Relaxed structures: La4Sc4Ge4CN

A uniaxial stress strained La4Sc4Ge4CN along [100]. Positive strain is tensile. Indices refer to the conventional cell of the ordered crystal (Cmmm). On the tetragonal axes of the simpler crystal in which C and N aren't told apart, [100] is of the type <110>. The atoms and the rest of the lattice relaxed, so that the only stress is the imposed one.

La4Sc4Ge4CN (Cmmm), +0.8% uniaxial strain along [100], relaxed in r2SCAN (VASP):
{"group": "Cmmm", "cell": {"a": 6.344, "b": 15.977, "c": 6.286}, "sites": [["C", "2a", 0, 0, 0], ["Ge", "4i", 0, 0.3754, 0], ["Ge", "4j", 0, 0.1256, 0.5], ["La", "4i", 0, 0.1647, 0], ["La", "4j", 0, 0.3343, 0.5], ["N", "2c", 0, 0.5, 0.5], ["Sc", "8o", 0.2485, 0.5, 0.2514]]}

La4Sc4Ge4CN (Cmmm), +0.8% uniaxial strain along [100], relaxed in PBEsol (VASP):
{"group": "Cmmm", "cell": {"a": 6.277, "b": 15.771, "c": 6.218}, "sites": [["C", "2a", 0, 0, 0], ["Ge", "4i", 0, 0.3759, 0], ["Ge", "4j", 0, 0.125, 0.5], ["La", "4i", 0, 0.1655, 0], ["La", "4j", 0, 0.3337, 0.5], ["N", "2c", 0, 0.5, 0.5], ["Sc", "8o", 0.2482, 0.5, 0.2519]]}

La4Sc4Ge4CN (Cmmm), +1.6% uniaxial strain along [100], relaxed in r2SCAN (VASP):
{"group": "Cmmm", "cell": {"a": 6.394, "b": 15.953, "c": 6.28}, "sites": [["C", "2a", 0, 0, 0], ["Ge", "4i", 0, 0.3754, 0], ["Ge", "4j", 0, 0.1255, 0.5], ["La", "4i", 0, 0.1646, 0], ["La", "4j", 0, 0.3344, 0.5], ["N", "2c", 0, 0.5, 0.5], ["Sc", "8o", 0.2486, 0.5, 0.2514]]}

La4Sc4Ge4CN (Cmmm), +1.6% uniaxial strain along [100], relaxed in PBEsol (VASP):
{"group": "Cmmm", "cell": {"a": 6.327, "b": 15.749, "c": 6.211}, "sites": [["C", "2a", 0, 0, 0], ["Ge", "4i", 0, 0.3759, 0], ["Ge", "4j", 0, 0.1249, 0.5], ["La", "4i", 0, 0.1655, 0], ["La", "4j", 0, 0.3339, 0.5], ["N", "2c", 0, 0.5, 0.5], ["Sc", "8o", 0.2482, 0.5, 0.2518]]}

La4Sc4Ge4CN (Cmmm), +2.4% uniaxial strain along [100], relaxed in r2SCAN (VASP):
{"group": "Cmmm", "cell": {"a": 6.445, "b": 15.93, "c": 6.273}, "sites": [["C", "2a", 0, 0, 0], ["Ge", "4i", 0, 0.3754, 0], ["Ge", "4j", 0, 0.1254, 0.5], ["La", "4i", 0, 0.1646, 0], ["La", "4j", 0, 0.3347, 0.5], ["N", "2c", 0, 0.5, 0.5], ["Sc", "8o", 0.2486, 0.5, 0.2513]]}

La4Sc4Ge4CN (Cmmm), +2.4% uniaxial strain along [100], relaxed in PBEsol (VASP):
{"group": "Cmmm", "cell": {"a": 6.376, "b": 15.728, "c": 6.204}, "sites": [["C", "2a", 0, 0, 0], ["Ge", "4i", 0, 0.3759, 0], ["Ge", "4j", 0, 0.1248, 0.5], ["La", "4i", 0, 0.1654, 0], ["La", "4j", 0, 0.3341, 0.5], ["N", "2c", 0, 0.5, 0.5], ["Sc", "8o", 0.2482, 0.5, 0.2518]]}

La4Sc4Ge4CN (Cmmm), +2.4% uniaxial strain along [100], other dimensions held, relaxed in r2SCAN (VASP):
{"group": "Cmmm", "cell": {"a": 6.445, "b": 16.003, "c": 6.294}, "sites": [["C", "2a", 0, 0, 0], ["Ge", "4i", 0, 0.3755, 0], ["Ge", "4j", 0, 0.1253, 0.5], ["La", "4i", 0, 0.1642, 0], ["La", "4j", 0, 0.3351, 0.5], ["N", "2c", 0, 0.5, 0.5], ["Sc", "8o", 0.2486, 0.5, 0.2513]]}

La4Sc4Ge4CN (Cmmm), +2.4% uniaxial strain along [100], other dimensions held, relaxed in PBEsol (VASP):
{"group": "Cmmm", "cell": {"a": 6.376, "b": 15.792, "c": 6.226}, "sites": [["C", "2a", 0, 0, 0], ["Ge", "4i", 0, 0.376, 0], ["Ge", "4j", 0, 0.1248, 0.5], ["La", "4i", 0, 0.165, 0], ["La", "4j", 0, 0.3345, 0.5], ["N", "2c", 0, 0.5, 0.5], ["Sc", "8o", 0.2483, 0.5, 0.2517]]}
